Relaxed structures from a DFT study of an adlayer of cymene on Ru(0001)

They can include metastable forms and reference structures, such as a clean host or a free molecule. Learned potentials proposed many of the starting structures, and made any amorphous part.

A slab (C20H28Ru100), relaxed in rev-vdW-DF2 with the first 50 atoms held:
148
Lattice="13.5531 0 0 -6.7765 11.7373 0 0 0 25" pbc="T T F"
Ru 0 1.565 6
Ru 2.711 1.565 6
Ru 5.421 1.565 6
Ru 8.132 1.565 6
Ru 10.842 1.565 6
Ru -1.355 3.912 6
Ru 1.355 3.912 6
Ru 4.066 3.912 6
Ru 6.777 3.912 6
Ru 9.487 3.912 6
Ru -2.711 6.26 6
Ru 0 6.26 6
Ru 2.711 6.26 6
Ru 5.421 6.26 6
Ru 8.132 6.26 6
Ru -4.066 8.607 6
Ru -1.355 8.607 6
Ru 1.355 8.607 6
Ru 4.066 8.607 6
Ru 6.776 8.607 6
Ru -5.421 10.955 6
Ru -2.711 10.955 6
Ru 0 10.955 6
Ru 2.711 10.955 6
Ru 5.421 10.955 6
Ru 1.355 0.782 8.138
Ru 4.066 0.782 8.138
Ru 6.777 0.782 8.138
Ru 9.487 0.782 8.138
Ru 12.198 0.782 8.138
Ru 0 3.13 8.138
Ru 2.711 3.13 8.138
Ru 5.421 3.13 8.138
Ru 8.132 3.13 8.138
Ru 10.843 3.13 8.138
Ru -1.355 5.477 8.138
Ru 1.355 5.477 8.138
Ru 4.066 5.477 8.138
Ru 6.777 5.477 8.138
Ru 9.487 5.477 8.138
Ru -2.711 7.825 8.138
Ru 0 7.825 8.138
Ru 2.711 7.825 8.138
Ru 5.421 7.825 8.138
Ru 8.132 7.825 8.138
Ru -4.066 10.172 8.138
Ru -1.355 10.172 8.138
Ru 1.355 10.172 8.138
Ru 4.066 10.172 8.138
Ru 6.777 10.172 8.138
Ru 0.006 1.565 10.28
Ru 2.72 1.566 10.277
Ru 5.424 1.564 10.274
Ru 8.128 1.566 10.28
Ru 10.841 1.558 10.29
Ru -1.356 3.917 10.261
Ru 1.354 3.914 10.264
Ru 4.071 3.911 10.268
Ru 6.774 3.915 10.265
Ru 9.493 3.918 10.272
Ru -2.708 6.264 10.253
Ru -0.007 6.26 10.272
Ru 2.715 6.255 10.277
Ru 5.421 6.261 10.286
Ru 8.132 6.264 10.274
Ru -4.071 8.614 10.261
Ru -1.364 8.597 10.282
Ru 1.352 8.608 10.276
Ru 4.066 8.612 10.277
Ru 6.766 8.62 10.294
Ru -5.419 10.96 10.276
Ru -2.714 10.951 10.268
Ru -0.002 10.951 10.283
Ru 2.711 10.958 10.277
Ru 5.419 10.955 10.253
Ru 1.414 0.803 12.332
Ru 4.075 0.773 12.338
Ru 6.776 0.78 12.34
Ru 0.043 3.125 12.32
Ru 2.722 3.126 12.327
Ru 5.426 3.131 12.341
Ru 8.104 3.108 12.326
Ru 10.83 3.134 12.338
Ru 1.407 5.452 12.323
Ru 4.08 5.468 12.337
Ru 6.755 5.471 12.331
Ru 0.025 7.832 12.337
Ru 2.686 7.791 12.326
Ru 5.415 7.779 12.344
Ru 8.108 7.835 12.323
Ru -4.035 10.187 12.328
Ru -1.362 10.196 12.336
Ru 1.304 10.161 12.335
Ru 9.443 0.817 12.359
Ru 12.208 0.815 12.364
Ru 9.464 5.475 12.354
Ru -2.723 7.845 12.416
Ru 6.795 10.177 12.393
Ru -1.28 5.457 12.466
Ru 4.018 10.125 12.452
C -2.619 4.704 14.344
C 4.008 11.719 14.329
C 12.071 0.641 14.51
C 9.748 5.539 14.493
C -1.153 6.654 14.477
C 5.06 9.522 14.477
H 9.895 0.609 14.555
H 10.778 3.628 14.567
C -1.284 5.222 14.594
H 1.501 5.433 14.63
C -3.621 6.964 14.639
C -2.316 7.531 14.568
C 6.374 10.151 14.554
C 3.849 10.295 14.582
H -0.119 3.429 14.697
H 2.657 7.749 14.657
C 6.475 11.574 14.65
H -0.19 7.103 14.755
H 7.844 7.539 14.845
H 5.019 8.462 14.764
H 1.719 10.129 14.773
H 1.167 1.432 14.923
H 8.861 5.09 14.95
H 12.078 1.638 14.958
H -2.161 8.527 14.994
H 7.171 9.57 15.014
H -4.979 11.529 15.208
C 0.912 0.432 15.316
C -0.282 4.339 15.33
C 8.834 7.746 15.3
H -4.515 8.825 15.257
C 2.622 9.837 15.363
C 1.074 4.992 15.557
C 2.568 8.335 15.598
H 1.808 4.252 15.909
H 1.607 8.062 16.057
H 1.006 5.797 16.306
H 3.374 7.997 16.271
H 0.697 0.551 16.396
H 8.763 7.443 16.362
H -1.804 3.329 16.568
H 2.474 11.663 16.582
C -0.859 3.879 16.681
C 2.548 10.574 16.712
H -0.142 3.225 17.2
H -1.054 4.751 17.326
H 1.665 10.242 17.278
H 3.444 10.36 17.317

A slab (C20H28Ru100), relaxed in rev-vdW-DF2 with the first 50 atoms held:
148
Lattice="13.5531 0 0 -6.7765 11.7373 0 0 0 25" pbc="T T F"
Ru 0 1.565 6
Ru 2.711 1.565 6
Ru 5.421 1.565 6
Ru 8.132 1.565 6
Ru 10.842 1.565 6
Ru -1.355 3.912 6
Ru 1.355 3.912 6
Ru 4.066 3.912 6
Ru 6.777 3.912 6
Ru 9.487 3.912 6
Ru -2.711 6.26 6
Ru 0 6.26 6
Ru 2.711 6.26 6
Ru 5.421 6.26 6
Ru 8.132 6.26 6
Ru -4.066 8.607 6
Ru -1.355 8.607 6
Ru 1.355 8.607 6
Ru 4.066 8.607 6
Ru 6.776 8.607 6
Ru -5.421 10.955 6
Ru -2.711 10.955 6
Ru 0 10.955 6
Ru 2.711 10.955 6
Ru 5.421 10.955 6
Ru 1.355 0.782 8.138
Ru 4.066 0.782 8.138
Ru 6.777 0.782 8.138
Ru 9.487 0.782 8.138
Ru 12.198 0.782 8.138
Ru 0 3.13 8.138
Ru 2.711 3.13 8.138
Ru 5.421 3.13 8.138
Ru 8.132 3.13 8.138
Ru 10.843 3.13 8.138
Ru -1.355 5.477 8.138
Ru 1.355 5.477 8.138
Ru 4.066 5.477 8.138
Ru 6.777 5.477 8.138
Ru 9.487 5.477 8.138
Ru -2.711 7.825 8.138
Ru 0 7.825 8.138
Ru 2.711 7.825 8.138
Ru 5.421 7.825 8.138
Ru 8.132 7.825 8.138
Ru -4.066 10.172 8.138
Ru -1.355 10.172 8.138
Ru 1.355 10.172 8.138
Ru 4.066 10.172 8.138
Ru 6.777 10.172 8.138
Ru 1.358 3.916 10.248
Ru 0.002 10.956 10.249
Ru 0.005 1.564 10.277
Ru 2.708 1.567 10.288
Ru 5.424 1.563 10.268
Ru 8.134 1.564 10.276
Ru 10.848 1.567 10.277
Ru -1.354 3.917 10.278
Ru 4.068 3.914 10.278
Ru 6.779 3.912 10.264
Ru 9.487 3.91 10.277
Ru -2.712 6.262 10.285
Ru 0.001 6.257 10.289
Ru 2.713 6.261 10.28
Ru 5.428 6.262 10.283
Ru 8.129 6.259 10.273
Ru -4.066 8.609 10.261
Ru -1.35 8.612 10.275
Ru 1.356 8.613 10.272
Ru 4.067 8.609 10.263
Ru 6.775 8.605 10.272
Ru -5.42 10.953 10.286
Ru -2.705 10.957 10.277
Ru 2.711 10.957 10.274
Ru 5.421 10.957 10.278
Ru 12.188 0.75 12.327
Ru 4.056 0.774 12.342
Ru 5.46 3.139 12.319
Ru 10.807 3.138 12.328
Ru 8.126 3.169 12.333
Ru 6.801 5.471 12.336
Ru 9.488 5.468 12.341
Ru -2.742 7.791 12.325
Ru -0.014 7.822 12.343
Ru 2.739 7.849 12.32
Ru 5.428 7.845 12.336
Ru 8.128 7.82 12.336
Ru 4.103 10.145 12.332
Ru -4.108 10.166 12.327
Ru 6.77 10.174 12.341
Ru 1.358 0.726 12.354
Ru 6.781 0.809 12.368
Ru 9.533 0.803 12.352
Ru -0.035 3.107 12.398
Ru 2.746 3.112 12.364
Ru -1.406 5.506 12.354
Ru 1.359 5.517 12.367
Ru 4.113 5.5 12.365
Ru -1.406 10.138 12.428
Ru 1.386 10.157 12.375
H 4.503 5.72 14.208
H 9.773 0.925 14.332
C 1.283 2.473 14.411
C 0.076 4.601 14.408
C -0.215 9.424 14.409
C -1.375 11.57 14.406
C 6.669 0.541 14.525
C 0.02 3.162 14.538
C 2.549 3.173 14.527
C 1.325 5.328 14.53
C 1.069 10.101 14.539
C 2.575 4.613 14.608
C -1.462 10.136 14.566
C 1.119 11.53 14.647
H 4.497 0.405 14.678
H 1.291 1.405 14.689
H -0.838 5.154 14.684
H -0.231 8.354 14.685
H 3.381 2.61 14.949
H 1.269 6.332 14.949
H 12.361 1.447 15.032
H 6.626 1.543 14.95
H 11.475 2.998 15.024
H -2.72 8.44 15.047
H 1.888 9.513 14.953
H -3.575 10 15.024
C 3.834 5.327 15.077
C 9.149 0.475 15.183
H 5.175 3.599 15.189
H 3.034 7.358 15.228
H 3.724 10.482 15.188
C -1.117 2.52 15.284
C -2.621 9.512 15.293
H 8.37 2.504 15.493
C 4.816 4.423 15.828
C 3.561 6.618 15.852
C 3.336 11.249 15.88
C 8.834 1.687 16.067
H 5.702 5.007 16.118
H 4.516 7.077 16.148
H 10.98 0.065 16.265
H -0.967 2.612 16.378
H -2.482 9.605 16.387
H 9.764 2.082 16.5
H 4.354 4.003 16.736
H 2.845 10.747 16.73
H 2.967 6.419 16.759
H 8.163 1.406 16.895

A slab (C20H28Ru100), relaxed in rev-vdW-DF2 with the first 50 atoms held:
148
Lattice="13.5531 0 0 -6.7765 11.7373 0 0 0 25" pbc="T T F"
Ru 0 1.565 6
Ru 2.711 1.565 6
Ru 5.421 1.565 6
Ru 8.132 1.565 6
Ru 10.842 1.565 6
Ru -1.355 3.912 6
Ru 1.355 3.912 6
Ru 4.066 3.912 6
Ru 6.777 3.912 6
Ru 9.487 3.912 6
Ru -2.711 6.26 6
Ru 0 6.26 6
Ru 2.711 6.26 6
Ru 5.421 6.26 6
Ru 8.132 6.26 6
Ru -4.066 8.607 6
Ru -1.355 8.607 6
Ru 1.355 8.607 6
Ru 4.066 8.607 6
Ru 6.776 8.607 6
Ru -5.421 10.955 6
Ru -2.711 10.955 6
Ru 0 10.955 6
Ru 2.711 10.955 6
Ru 5.421 10.955 6
Ru 1.355 0.782 8.138
Ru 4.066 0.782 8.138
Ru 6.777 0.782 8.138
Ru 9.487 0.782 8.138
Ru 12.198 0.782 8.138
Ru 0 3.13 8.138
Ru 2.711 3.13 8.138
Ru 5.421 3.13 8.138
Ru 8.132 3.13 8.138
Ru 10.843 3.13 8.138
Ru -1.355 5.477 8.138
Ru 1.355 5.477 8.138
Ru 4.066 5.477 8.138
Ru 6.777 5.477 8.138
Ru 9.487 5.477 8.138
Ru -2.711 7.825 8.138
Ru 0 7.825 8.138
Ru 2.711 7.825 8.138
Ru 5.421 7.825 8.138
Ru 8.132 7.825 8.138
Ru -4.066 10.172 8.138
Ru -1.355 10.172 8.138
Ru 1.355 10.172 8.138
Ru 4.066 10.172 8.138
Ru 6.777 10.172 8.138
Ru 5.416 6.263 10.248
Ru 0.001 1.568 10.254
Ru 2.703 1.565 10.278
Ru 5.426 1.567 10.284
Ru 8.131 1.565 10.279
Ru 10.843 1.569 10.272
Ru -1.36 3.914 10.27
Ru 1.347 3.909 10.274
Ru 4.068 3.914 10.288
Ru 6.769 3.914 10.275
Ru 9.479 3.917 10.271
Ru -2.712 6.261 10.278
Ru -0.005 6.258 10.263
Ru 2.705 6.258 10.281
Ru 8.129 6.266 10.276
Ru -4.065 8.611 10.291
Ru -1.355 8.608 10.273
Ru 1.348 8.611 10.283
Ru 4.064 8.61 10.278
Ru 6.776 8.602 10.291
Ru -5.427 10.961 10.278
Ru -2.714 10.954 10.264
Ru 0 10.954 10.27
Ru 2.708 10.958 10.261
Ru 5.421 10.957 10.264
Ru 4.116 0.773 12.327
Ru 6.795 0.784 12.339
Ru 9.465 0.765 12.331
Ru 2.715 3.119 12.337
Ru 8.154 3.093 12.326
Ru 10.797 3.157 12.33
Ru -1.351 5.513 12.334
Ru 1.319 5.487 12.322
Ru 9.53 5.476 12.326
Ru -2.704 7.814 12.344
Ru -0.017 7.819 12.337
Ru -4.039 10.135 12.335
Ru -1.345 10.163 12.334
Ru 1.348 10.193 12.335
Ru 4.033 10.197 12.318
Ru 6.781 10.169 12.341
Ru 12.173 0.779 12.358
Ru 5.429 3.082 12.352
Ru -0.012 3.156 12.405
Ru 4.036 5.461 12.363
Ru 6.823 5.453 12.414
Ru 8.179 7.847 12.357
Ru 2.665 7.85 12.356
Ru 5.42 7.861 12.367
Ru 1.422 0.764 12.458
H 2.329 8.022 14.232
C 0.068 0.066 14.367
C 5.508 4.792 14.41
C 6.776 6.879 14.413
C 12.432 0.9 14.493
C 1.525 2.023 14.471
C 4.259 5.527 14.523
C 5.545 7.643 14.531
C 1.403 0.589 14.595
H 4.194 0.808 14.624
C -0.949 2.333 14.619
C 0.359 2.895 14.565
C 6.791 5.442 14.555
C 4.277 6.968 14.615
H 6.705 10.731 14.605
H 10.505 2.925 14.746
H 5.469 3.723 14.682
H 7.704 7.41 14.689
H -4.194 10.537 14.728
H 2.488 2.473 14.753
H 3.413 4.987 14.948
H 11.544 0.459 14.957
H 7.963 3.689 15.04
H 0.505 3.894 14.986
H 5.633 8.643 14.955
H 8.883 5.22 15.056
C 3.043 7.719 15.094
H 3.876 9.743 15.065
C 11.482 3.125 15.236
H -1.88 4.206 15.201
C 7.908 4.762 15.3
C -4.364 11.457 15.342
H 1.691 6.023 15.394
C 3.761 0.392 15.56
C 3.349 9.063 15.756
H -2.28 11.405 15.94
C 2.108 6.87 15.962
H 2.407 9.561 16.029
H 3.685 1.223 16.282
H 11.362 2.815 16.292
H 1.257 7.483 16.291
H 7.749 4.845 16.393
H -5.861 10.41 16.57
H 3.956 8.929 16.666
C -4.942 11 16.693
H 2.633 6.485 16.851
H -4.209 10.378 17.228
H 1.597 0.134 17.326

A slab (C20H28Ru100), relaxed in rev-vdW-DF2 with the first 50 atoms held:
148
Lattice="13.5531 0 0 -6.7765 11.7373 0 0 0 25" pbc="T T F"
Ru 0 1.565 6
Ru 2.711 1.565 6
Ru 5.421 1.565 6
Ru 8.132 1.565 6
Ru 10.842 1.565 6
Ru -1.355 3.912 6
Ru 1.355 3.912 6
Ru 4.066 3.912 6
Ru 6.777 3.912 6
Ru 9.487 3.912 6
Ru -2.711 6.26 6
Ru 0 6.26 6
Ru 2.711 6.26 6
Ru 5.421 6.26 6
Ru 8.132 6.26 6
Ru -4.066 8.607 6
Ru -1.355 8.607 6
Ru 1.355 8.607 6
Ru 4.066 8.607 6
Ru 6.776 8.607 6
Ru -5.421 10.955 6
Ru -2.711 10.955 6
Ru 0 10.955 6
Ru 2.711 10.955 6
Ru 5.421 10.955 6
Ru 1.355 0.782 8.138
Ru 4.066 0.782 8.138
Ru 6.777 0.782 8.138
Ru 9.487 0.782 8.138
Ru 12.198 0.782 8.138
Ru 0 3.13 8.138
Ru 2.711 3.13 8.138
Ru 5.421 3.13 8.138
Ru 8.132 3.13 8.138
Ru 10.843 3.13 8.138
Ru -1.355 5.477 8.138
Ru 1.355 5.477 8.138
Ru 4.066 5.477 8.138
Ru 6.777 5.477 8.138
Ru 9.487 5.477 8.138
Ru -2.711 7.825 8.138
Ru 0 7.825 8.138
Ru 2.711 7.825 8.138
Ru 5.421 7.825 8.138
Ru 8.132 7.825 8.138
Ru -4.066 10.172 8.138
Ru -1.355 10.172 8.138
Ru 1.355 10.172 8.138
Ru 4.066 10.172 8.138
Ru 6.777 10.172 8.138
Ru 5.416 6.263 10.248
Ru 0.001 1.568 10.253
Ru 2.703 1.566 10.278
Ru 5.426 1.566 10.285
Ru 8.131 1.565 10.278
Ru 10.843 1.569 10.272
Ru -1.361 3.913 10.271
Ru 1.347 3.908 10.275
Ru 4.067 3.914 10.289
Ru 6.77 3.913 10.275
Ru 9.479 3.917 10.271
Ru -2.712 6.26 10.278
Ru -0.005 6.259 10.263
Ru 2.705 6.258 10.281
Ru 8.129 6.266 10.276
Ru -4.065 8.611 10.291
Ru -1.355 8.608 10.273
Ru 1.348 8.611 10.283
Ru 4.064 8.61 10.279
Ru 6.777 8.603 10.29
Ru -5.426 10.961 10.278
Ru -2.713 10.954 10.264
Ru 0 10.954 10.27
Ru 2.708 10.957 10.261
Ru 5.421 10.957 10.265
Ru 4.115 0.773 12.328
Ru 6.795 0.783 12.339
Ru 9.464 0.763 12.331
Ru 2.716 3.119 12.337
Ru 8.154 3.093 12.325
Ru 10.796 3.156 12.33
Ru -1.351 5.513 12.334
Ru 1.318 5.487 12.322
Ru 9.53 5.477 12.326
Ru -2.704 7.814 12.344
Ru -0.018 7.819 12.336
Ru -4.038 10.135 12.335
Ru -1.345 10.163 12.334
Ru 1.35 10.192 12.336
Ru 4.032 10.195 12.318
Ru 6.782 10.169 12.342
Ru 12.172 0.777 12.358
Ru 5.431 3.083 12.352
Ru -0.011 3.156 12.4
Ru 4.035 5.459 12.365
Ru 6.822 5.451 12.414
Ru 8.179 7.849 12.356
Ru 2.666 7.85 12.356
Ru 5.42 7.86 12.364
Ru 1.422 0.762 12.457
H 2.34 8.047 14.229
C 0.079 0.057 14.364
C 5.531 4.782 14.411
C 6.756 6.895 14.41
C 12.429 0.87 14.497
C 1.499 2.041 14.464
C 4.268 5.494 14.528
C 5.51 7.636 14.527
C 1.404 0.605 14.594
H 4.196 0.837 14.602
C -0.979 2.303 14.625
C 0.318 2.892 14.562
C 6.801 5.458 14.554
C 4.256 6.932 14.616
H 6.737 10.719 14.605
H 2.455 2.51 14.745
H 10.468 2.873 14.745
H 5.513 3.713 14.684
H 7.674 7.444 14.684
H -4.189 10.563 14.776
H 11.546 0.41 14.954
H 0.446 3.892 14.986
H 3.433 4.935 14.95
H 8.899 5.27 15.044
H 5.579 8.636 14.954
H 8 3.728 15.05
C 3.007 7.66 15.095
C 11.44 3.079 15.24
H -1.933 4.162 15.213
H 1.653 5.948 15.229
H 3.825 9.686 15.225
C 7.932 4.802 15.299
C -4.356 11.501 15.361
C 3.769 0.444 15.552
C 2.029 6.767 15.863
C 3.3 8.953 15.86
H -2.267 11.47 15.947
H 1.154 7.359 16.168
H 2.353 9.42 16.165
H 3.697 1.295 16.25
H 11.318 2.762 16.293
H 7.779 4.895 16.392
H -5.853 10.507 16.632
C -4.928 11.093 16.73
H 2.501 6.342 16.763
H 3.904 8.754 16.76
H 1.622 0.25 17.335
H -4.197 10.483 17.282

A slab (C30H42Ru100), relaxed in rev-vdW-DF2 with the first 50 atoms held:
172
Lattice="13.5531 0 0 -6.7765 11.7373 0 0 0 25" pbc="T T F"
Ru 0 1.565 6
Ru 2.711 1.565 6
Ru 5.421 1.565 6
Ru 8.132 1.565 6
Ru 10.842 1.565 6
Ru -1.355 3.912 6
Ru 1.355 3.912 6
Ru 4.066 3.912 6
Ru 6.777 3.912 6
Ru 9.487 3.912 6
Ru -2.711 6.26 6
Ru 0 6.26 6
Ru 2.711 6.26 6
Ru 5.421 6.26 6
Ru 8.132 6.26 6
Ru -4.066 8.607 6
Ru -1.355 8.607 6
Ru 1.355 8.607 6
Ru 4.066 8.607 6
Ru 6.776 8.607 6
Ru -5.421 10.955 6
Ru -2.711 10.955 6
Ru 0 10.955 6
Ru 2.711 10.955 6
Ru 5.421 10.955 6
Ru 1.355 0.782 8.138
Ru 4.066 0.782 8.138
Ru 6.777 0.782 8.138
Ru 9.487 0.782 8.138
Ru 12.198 0.782 8.138
Ru 0 3.13 8.138
Ru 2.711 3.13 8.138
Ru 5.421 3.13 8.138
Ru 8.132 3.13 8.138
Ru 10.843 3.13 8.138
Ru -1.355 5.477 8.138
Ru 1.355 5.477 8.138
Ru 4.066 5.477 8.138
Ru 6.777 5.477 8.138
Ru 9.487 5.477 8.138
Ru -2.711 7.825 8.138
Ru 0 7.825 8.138
Ru 2.711 7.825 8.138
Ru 5.421 7.825 8.138
Ru 8.132 7.825 8.138
Ru -4.066 10.172 8.138
Ru -1.355 10.172 8.138
Ru 1.355 10.172 8.138
Ru 4.066 10.172 8.138
Ru 6.777 10.172 8.138
Ru 0.009 1.561 10.28
Ru 2.733 1.56 10.293
Ru 5.419 1.567 10.254
Ru 8.124 1.569 10.282
Ru 10.845 1.555 10.284
Ru -1.354 3.912 10.261
Ru 1.355 3.912 10.275
Ru 4.076 3.907 10.271
Ru 6.776 3.912 10.262
Ru 9.497 3.918 10.282
Ru -2.709 6.261 10.253
Ru -0.009 6.253 10.272
Ru 2.711 6.26 10.277
Ru 5.421 6.26 10.275
Ru 8.129 6.267 10.28
Ru -4.07 8.614 10.264
Ru -1.368 8.588 10.293
Ru 1.355 8.606 10.276
Ru 4.066 8.618 10.271
Ru 6.769 8.628 10.291
Ru -2.713 10.948 10.267
Ru -0.006 10.948 10.279
Ru -5.414 10.956 10.265
Ru 2.71 10.954 10.262
Ru 5.42 10.952 10.254
Ru 1.39 0.787 12.323
Ru 9.493 0.793 12.336
Ru 0.051 3.117 12.319
Ru 8.143 3.116 12.335
Ru 10.831 3.128 12.336
Ru 2.693 3.151 12.331
Ru 1.401 5.461 12.32
Ru 4.058 5.519 12.32
Ru 6.763 5.524 12.319
Ru 0.029 7.827 12.331
Ru 2.679 7.796 12.321
Ru 5.417 7.797 12.33
Ru 8.11 7.848 12.321
Ru -1.363 10.14 12.322
Ru 1.324 10.137 12.319
Ru -4.065 10.171 12.326
Ru 4.068 0.761 12.421
Ru 6.796 0.758 12.351
Ru 12.213 0.808 12.356
Ru 9.458 5.474 12.353
Ru -2.726 7.835 12.419
Ru 6.796 10.179 12.419
Ru 5.41 3.21 12.481
Ru -1.275 5.446 12.483
Ru 4.007 10.117 12.48
C 6.784 2.447 14.319
C -2.624 4.633 14.32
C 3.977 11.701 14.323
H 9.887 0.628 14.537
C 12.059 0.592 14.496
C 6.68 1.001 14.491
C 4.367 2.707 14.494
H 7.793 2.868 14.531
H 10.79 3.549 14.533
C 9.728 5.445 14.492
C -1.193 6.598 14.492
C 4.958 9.476 14.493
C 4.213 1.258 14.571
C 5.663 3.328 14.603
C -1.301 5.165 14.604
C -3.669 6.867 14.65
C -2.372 7.456 14.566
C 6.293 10.063 14.568
C 3.774 10.288 14.603
C 5.37 0.427 14.651
H 1.496 5.351 14.736
H 4.108 5.66 14.732
H 2.538 7.772 14.732
C 6.434 11.481 14.653
H 3.489 3.3 14.781
H -0.12 3.385 14.761
H 6.618 5.239 14.758
H -0.241 7.064 14.78
H 4.883 8.419 14.781
H 1.641 10.154 14.751
H 1.163 1.288 14.938
H 7.791 7.392 14.938
H -0.82 10.088 14.929
H 7.519 0.48 14.959
H 3.302 0.884 15.037
H 12.093 1.58 14.961
H 8.858 4.978 14.961
H -2.241 8.431 15.035
H 7.07 9.46 15.036
H -4.595 8.709 15.282
H -2.541 10.443 15.283
C -1.518 10.837 15.348
H -5.062 11.355 15.286
C 0.862 0.308 15.353
C -0.32 4.295 15.381
C 5.928 4.614 15.379
C 8.791 7.626 15.35
C 2.527 9.874 15.375
C 1.017 4.964 15.66
C 4.682 5.441 15.656
C 2.437 8.381 15.655
H 1.715 4.238 16.105
H 4.964 6.409 16.098
H 1.458 8.139 16.095
H 0.617 0.462 16.422
H 4.011 4.928 16.364
H 0.906 5.803 16.366
H 8.783 7.338 16.42
H 3.216 8.06 16.365
H -1.259 10.969 16.417
H -1.884 3.282 16.564
H 7.585 3.763 16.564
H 2.423 11.736 16.556
C -0.949 3.842 16.711
C 6.634 4.296 16.709
C 2.441 10.646 16.704
H -0.25 3.197 17.266
H 5.988 3.662 17.34
H -1.178 4.717 17.341
H 6.846 5.224 17.263
H 1.531 10.362 17.255
H 3.312 10.408 17.338

A slab (C30H42Ru100), relaxed in rev-vdW-DF2 with the first 50 atoms held:
172
Lattice="13.5531 0 0 -6.7765 11.7373 0 0 0 25" pbc="T T F"
Ru 0 1.565 6
Ru 2.711 1.565 6
Ru 5.421 1.565 6
Ru 8.132 1.565 6
Ru 10.842 1.565 6
Ru -1.355 3.912 6
Ru 1.355 3.912 6
Ru 4.066 3.912 6
Ru 6.777 3.912 6
Ru 9.487 3.912 6
Ru -2.711 6.26 6
Ru 0 6.26 6
Ru 2.711 6.26 6
Ru 5.421 6.26 6
Ru 8.132 6.26 6
Ru -4.066 8.607 6
Ru -1.355 8.607 6
Ru 1.355 8.607 6
Ru 4.066 8.607 6
Ru 6.776 8.607 6
Ru -5.421 10.955 6
Ru -2.711 10.955 6
Ru 0 10.955 6
Ru 2.711 10.955 6
Ru 5.421 10.955 6
Ru 1.355 0.782 8.138
Ru 4.066 0.782 8.138
Ru 6.777 0.782 8.138
Ru 9.487 0.782 8.138
Ru 12.198 0.782 8.138
Ru 0 3.13 8.138
Ru 2.711 3.13 8.138
Ru 5.421 3.13 8.138
Ru 8.132 3.13 8.138
Ru 10.843 3.13 8.138
Ru -1.355 5.477 8.138
Ru 1.355 5.477 8.138
Ru 4.066 5.477 8.138
Ru 6.777 5.477 8.138
Ru 9.487 5.477 8.138
Ru -2.711 7.825 8.138
Ru 0 7.825 8.138
Ru 2.711 7.825 8.138
Ru 5.421 7.825 8.138
Ru 8.132 7.825 8.138
Ru -4.066 10.172 8.138
Ru -1.355 10.172 8.138
Ru 1.355 10.172 8.138
Ru 4.066 10.172 8.138
Ru 6.777 10.172 8.138
Ru 0.007 1.561 10.277
Ru 2.728 1.564 10.287
Ru 5.425 1.567 10.252
Ru 8.118 1.565 10.292
Ru 10.843 1.555 10.29
Ru -1.354 3.911 10.261
Ru 1.353 3.913 10.273
Ru 4.076 3.908 10.27
Ru 6.774 3.91 10.266
Ru 9.494 3.915 10.285
Ru -2.706 6.26 10.253
Ru -0.007 6.254 10.27
Ru 2.717 6.256 10.279
Ru 5.417 6.261 10.275
Ru 8.136 6.27 10.276
Ru -4.07 8.613 10.261
Ru -1.365 8.589 10.29
Ru 1.354 8.607 10.276
Ru 4.067 8.618 10.273
Ru 6.769 8.628 10.291
Ru -2.709 10.946 10.266
Ru -0.002 10.948 10.279
Ru -5.416 10.956 10.261
Ru 2.709 10.954 10.266
Ru 5.42 10.953 10.252
Ru 1.379 0.78 12.317
Ru 9.479 0.8 12.344
Ru 0.05 3.115 12.317
Ru 2.688 3.146 12.344
Ru 8.135 3.124 12.33
Ru 10.83 3.127 12.339
Ru 1.408 5.458 12.318
Ru 4.058 5.519 12.324
Ru 6.764 5.528 12.316
Ru 9.47 5.481 12.345
Ru 0.029 7.827 12.332
Ru 2.682 7.795 12.323
Ru 5.411 7.799 12.332
Ru 8.115 7.848 12.318
Ru -1.357 10.139 12.322
Ru 1.325 10.137 12.323
Ru -4.061 10.169 12.32
Ru 4.06 0.751 12.37
Ru 6.789 0.762 12.392
Ru 12.21 0.808 12.358
Ru -2.724 7.837 12.429
Ru 6.8 10.179 12.414
Ru 5.446 3.215 12.489
Ru -1.268 5.443 12.485
Ru 4.007 10.123 12.48
C 4.146 2.477 14.335
C -2.604 4.678 14.33
C 3.982 11.67 14.327
H 9.88 0.577 14.547
C 12.052 0.588 14.499
C 4.22 1.034 14.511
C 6.694 1.196 14.55
C 6.575 2.654 14.457
H 10.769 3.601 14.542
C 9.775 5.533 14.474
C -1.101 6.589 14.485
C 5.011 9.465 14.48
H 3.16 2.934 14.566
C 5.298 3.318 14.609
C -1.264 5.163 14.609
H 6.668 5.762 14.615
C -3.566 6.957 14.622
C -2.247 7.488 14.563
C 6.331 10.08 14.565
C 3.811 10.252 14.604
C 5.504 0.416 14.672
H 7.476 3.22 14.74
H -0.108 3.362 14.748
H 2.602 7.714 14.721
C 6.442 11.501 14.656
H 1.533 5.311 14.755
H -0.133 7.02 14.77
H 7.924 7.609 14.836
H 4.958 8.403 14.758
H 1.691 10.089 14.798
H 1.198 1.297 14.91
H 3.373 0.533 14.977
H 7.605 0.802 15.011
H 12.064 1.577 14.964
H 4.24 5.124 15.004
H 8.897 5.102 14.963
H -2.074 8.462 15.017
H 7.12 9.495 15.036
H -0.434 10.173 15.059
C 8.917 7.767 15.299
H -4.401 8.84 15.258
H -2.197 10.329 15.322
C 0.862 0.343 15.358
C -0.3 4.267 15.378
C 2.59 9.808 15.399
C -1.232 10.846 15.413
H -5.08 11.368 15.35
C 5.067 4.547 15.476
C 6.272 5.461 15.61
C 1.044 4.92 15.671
C 2.529 8.309 15.656
H 1.732 4.186 16.116
H 6.002 6.392 16.134
H 1.571 8.047 16.132
H 7.083 4.978 16.179
H 3.34 7.982 16.329
H 0.593 0.551 16.413
H 0.934 5.752 16.385
H 8.833 7.457 16.359
H -1.88 3.259 16.544
H -1.055 11.051 16.486
H 2.487 11.651 16.604
C -0.938 3.805 16.7
C 2.526 10.56 16.74
H 3.739 3.436 16.835
C 4.615 4.098 16.879
H -0.249 3.145 17.249
H -1.158 4.676 17.34
H 1.633 10.256 17.308
H 5.427 3.547 17.382
H 3.414 10.329 17.351
H 4.357 4.969 17.501
